Relaxed crystal structures

Sc2GaB2 (P-3m1), relaxed in r2SCAN:
{"group": "P-3m1", "cell": {"a": 3.161, "c": 16.602}, "sites": [["Sc", "2c", 0, 0, 0.0926], ["Sc", "2c", 0, 0, 0.2977], ["Ga", "2d", "1/3", "2/3", 0.4404], ["B", "2d", "1/3", "2/3", 0.1947], ["B", "2d", "1/3", "2/3", 0.8039]]}

Sc2GaB2 (P-6m2), relaxed in r2SCAN:
{"group": "P-6m2", "cell": {"a": 3.168, "c": 8.072}, "sites": [["Sc", "2g", 0, 0, 0.214], ["Ga", "1d", "1/3", "2/3", 0.5], ["B", "1c", "1/3", "2/3", 0], ["B", "1e", "2/3", "1/3", 0]]}

Sc2GaB2 (Cmmm), relaxed in r2SCAN:
{"group": "Cmmm", "cell": {"a": 3.161, "b": 11.664, "c": 3.604}, "sites": [["Sc", "4j", 0, 0.3621, 0.5], ["Ga", "2a", 0, 0, 0], ["B", "4i", 0, 0.2166, 0]]}

Sc2GaB2 (P4/mbm), relaxed in r2SCAN:
{"group": "P4/mbm", "cell": {"a": 6.039, "c": 3.64}, "sites": [["Sc", "4h", 0.178, 0.678, 0.5], ["Ga", "2a", 0, 0, 0], ["B", "4g", 0.4008, 0.9008, 0]]}

Sc2GaB2 (Pmmm), relaxed in r2SCAN:
{"group": "Pmmm", "cell": {"a": 3.156, "b": 3.536, "c": 96.26}, "sites": [["Sc", "1e", 0, 0.5, 0], ["Sc", "2t", 0.5, 0.5, 0.0283], ["Sc", "2r", 0, 0.5, 0.0565], ["Sc", "2t", 0.5, 0.5, 0.0848], ["Sc", "2r", 0, 0.5, 0.1131], ["Sc", "2t", 0.5, 0.5, 0.1413], ["Sc", "2r", 0, 0.5, 0.1695], ["Sc", "2t", 0.5, 0.5, 0.1979], ["Sc", "2r", 0, 0.5, 0.2255], ["Sc", "2r", 0, 0.5, 0.2595], ["Sc", "2r", 0, 0.5, 0.2942], ["Sc", "2r", 0, 0.5, 0.3285], ["Sc", "2r", 0, 0.5, 0.3627], ["Sc", "2r", 0, 0.5, 0.3971], ["Sc", "2r", 0, 0.5, 0.4314], ["Sc", "2r", 0, 0.5, 0.4657], ["Sc", "1g", 0, 0.5, 0.5], ["Ga", "2s", 0.5, 0, 0.2419], ["Ga", "2s", 0.5, 0, 0.2768], ["Ga", "2s", 0.5, 0, 0.3113], ["Ga", "2s", 0.5, 0, 0.3456], ["Ga", "2s", 0.5, 0, 0.3799], ["Ga", "2s", 0.5, 0, 0.4142], ["Ga", "2s", 0.5, 0, 0.4485], ["Ga", "2s", 0.5, 0, 0.4828], ["B", "2s", 0.5, 0, 0.0094], ["B", "2q", 0, 0, 0.0188], ["B", "2q", 0, 0, 0.0377], ["B", "2s", 0.5, 0, 0.0471], ["B", "2s", 0.5, 0, 0.0659], ["B", "2q", 0, 0, 0.0754], ["B", "2q", 0, 0, 0.0942], ["B", "2s", 0.5, 0, 0.1036], ["B", "2s", 0.5, 0, 0.1225], ["B", "2q", 0, 0, 0.1319], ["B", "2q", 0, 0, 0.1507], ["B", "2s", 0.5, 0, 0.1601], ["B", "2s", 0.5, 0, 0.179], ["B", "2q", 0, 0, 0.1884], ["B", "2q", 0, 0, 0.2072], ["B", "2s", 0.5, 0, 0.2162]]}

Sc2GaB2 (Pmmm), relaxed in r2SCAN:
{"group": "Pmmm", "cell": {"a": 3.156, "b": 7.102, "c": 47.802}, "sites": [["Sc", "2m", 0, 0.25, 0], ["Sc", "4v", 0.5, 0.25, 0.0569], ["Sc", "4u", 0, 0.25, 0.1137], ["Sc", "4v", 0.5, 0.2495, 0.1707], ["Sc", "4u", 0, 0.2533, 0.2264], ["Sc", "4u", 0, 0.2375, 0.2945], ["Sc", "4u", 0, 0.2692, 0.3635], ["Sc", "4u", 0, 0.2281, 0.4317], ["Sc", "2n", 0, 0.2726, 0.5], ["Ga", "2s", 0.5, 0, 0.2579], ["Ga", "2s", 0.5, 0, 0.3321], ["Ga", "2s", 0.5, 0, 0.3936], ["Ga", "2s", 0.5, 0, 0.4701], ["Ga", "2t", 0.5, 0.5, 0.2607], ["Ga", "2t", 0.5, 0.5, 0.3262], ["Ga", "2t", 0.5, 0.5, 0.4017], ["Ga", "2t", 0.5, 0.5, 0.4616], ["B", "2s", 0.5, 0, 0.019], ["B", "2q", 0, 0, 0.0379], ["B", "2q", 0, 0, 0.0758], ["B", "2s", 0.5, 0, 0.0948], ["B", "2s", 0.5, 0, 0.1328], ["B", "2q", 0, 0, 0.1516], ["B", "2q", 0, 0, 0.1897], ["B", "2s", 0.5, 0, 0.2079], ["B", "2t", 0.5, 0.5, 0.019], ["B", "2r", 0, 0.5, 0.0379], ["B", "2r", 0, 0.5, 0.0758], ["B", "2t", 0.5, 0.5, 0.0948], ["B", "2t", 0.5, 0.5, 0.1327], ["B", "2r", 0, 0.5, 0.1515], ["B", "2r", 0, 0.5, 0.1893], ["B", "2t", 0.5, 0.5, 0.2074]]}

Sc2GaB2 (Pmm2), relaxed in r2SCAN:
{"group": "Pmm2", "cell": {"a": 3.13, "b": 66.461, "c": 5.343}, "sites": [["Sc", "1a", 0, 0, 0], ["Sc", "1c", 0.5, 0, 0.5], ["Sc", "2g", 0, 0.0533, 0], ["Sc", "2h", 0.5, 0.0533, 0.5], ["Sc", "2g", 0, 0.1065, 0], ["Sc", "2h", 0.5, 0.1066, 0.5], ["Sc", "2g", 0, 0.1597, 0], ["Sc", "2h", 0.5, 0.1598, 0.5001], ["Sc", "2g", 0, 0.2128, -0.0007], ["Sc", "2h", 0.5, 0.2121, 0.5002], ["Sc", "2g", 0, 0.2545, 0.3831], ["Ga", "2h", 0.5, 0.2481, 0.8656], ["Sc", "2g", 0, 0.2863, 0.8591], ["Ga", "2h", 0.5, 0.2912, 0.3634], ["Sc", "2g", 0, 0.3259, 0.2013], ["Ga", "2h", 0.5, 0.3214, 0.6989], ["Sc", "2g", 0, 0.3585, 0.6615], ["Ga", "2h", 0.5, 0.363, 0.1644], ["Sc", "2g", 0, 0.3979, 0.0095], ["Ga", "2h", 0.5, 0.3934, 0.4951], ["Sc", "2g", 0, 0.4304, 0.5337], ["Ga", "2h", 0.5, 0.4348, 0.0301], ["Sc", "2g", 0, 0.4691, 0.1888], ["Ga", "2h", 0.5, 0.4663, 0.6901], ["Ga", "1b", 0, 0.5, -0.178], ["Ga", "1d", 0.5, 0.5, 0.3922], ["B", "2g", 0, 0.0266, 0.3333], ["B", "2g", 0, 0.0266, 0.6667], ["B", "2h", 0.5, 0.0266, 0.1667], ["B", "2h", 0.5, 0.0266, 0.8333], ["B", "2g", 0, 0.0799, 0.3334], ["B", "2g", 0, 0.0799, 0.6666], ["B", "2h", 0.5, 0.0799, 0.1666], ["B", "2h", 0.5, 0.0799, 0.8334], ["B", "2g", 0, 0.1331, 0.3335], ["B", "2g", 0, 0.1331, 0.6666], ["B", "2h", 0.5, 0.1331, 0.1667], ["B", "2h", 0.5, 0.1331, 0.8334], ["B", "2g", 0, 0.1866, 0.3326], ["B", "2g", 0, 0.1866, 0.6673], ["B", "2h", 0.5, 0.1866, 0.1661], ["B", "2h", 0.5, 0.1867, 0.8342]]}

Sc2GaB2 (C2/m), relaxed in r2SCAN:
{"group": "C2/m", "cell": {"a": 115.877, "b": 3.548, "c": 5.471, "beta": 88.17}, "sites": [["Sc", "4i", 0.0068, 0, 0.2454], ["Sc", "4i", 0.0203, 0, 0.7362], ["Sc", "4i", 0.0339, 0, 0.227], ["Sc", "4i", 0.0474, 0, 0.7177], ["Sc", "4i", 0.0609, 0, 0.2084], ["Sc", "4i", 0.0745, 0, 0.7001], ["Sc", "4i", 0.0883, 0, 0.1904], ["Sc", "4i", 0.1011, 0, 0.6816], ["Sc", "4i", 0.1161, 0, 0.2176], ["Sc", "4i", 0.6421, 0, 0.9752], ["Sc", "4i", 0.1526, 0, 0.4708], ["Sc", "4i", 0.6766, 0, 0.2129], ["Sc", "4i", 0.1862, 0, 0.736], ["Sc", "4i", 0.711, 0, 0.4765], ["Sc", "4i", 0.2204, 0, 0.9981], ["Sc", "4i", 0.7453, 0, 0.7396], ["Ga", "4i", 0.6195, 0, 0.8172], ["Ga", "4i", 0.6334, 0, 0.4601], ["Ga", "4i", 0.1608, 0, 0.9919], ["Ga", "4i", 0.6677, 0, 0.6947], ["Ga", "4i", 0.1954, 0, 0.2576], ["Ga", "4i", 0.7017, 0, 0.9556], ["Ga", "4i", 0.2298, 0, 0.5206], ["Ga", "4i", 0.7359, 0, 0.2174], ["B", "4i", 0.5068, 0, 0.5786], ["B", "4i", 0.5068, 0, 0.9122], ["B", "4i", 0.5203, 0, 0.0694], ["B", "4i", 0.5203, 0, 0.4033], ["B", "4i", 0.5339, 0, 0.5605], ["B", "4i", 0.5339, 0, 0.8937], ["B", "4i", 0.5474, 0, 0.0515], ["B", "4i", 0.5474, 0, 0.3847], ["B", "4i", 0.561, 0, 0.5414], ["B", "4i", 0.561, 0, 0.8758], ["B", "4i", 0.5745, 0, 0.0337], ["B", "4i", 0.5744, 0, 0.3654], ["B", "4i", 0.5879, 0, 0.5215], ["B", "4i", 0.5881, 0, 0.8551], ["B", "4i", 0.6015, 0, 0.02], ["B", "4i", 0.6008, 0, 0.3372]]}

Sc2GaB2 (Pmma), relaxed in r2SCAN:
{"group": "Pmma", "cell": {"a": 3.158, "b": 3.542, "c": 35.961}, "sites": [["Sc", "2e", 0.25, 0, 0.0363], ["Sc", "2e", 0.25, 0, 0.1274], ["Sc", "2e", 0.25, 0, 0.2213], ["Sc", "2e", 0.25, 0, 0.3125], ["Sc", "2e", 0.25, 0, 0.4623], ["Sc", "2e", 0.25, 0, 0.6135], ["Ga", "2f", 0.25, 0.5, 0.7312], ["Ga", "2f", 0.25, 0.5, 0.8256], ["Ga", "2f", 0.25, 0.5, 0.9197], ["B", "2f", 0.25, 0.5, 0.3615], ["B", "2f", 0.25, 0.5, 0.4119], ["B", "2f", 0.25, 0.5, 0.5126], ["B", "2f", 0.25, 0.5, 0.563], ["B", "2f", 0.25, 0.5, 0.6627], ["B", "2f", 0.25, 0.5, 0.9886]]}
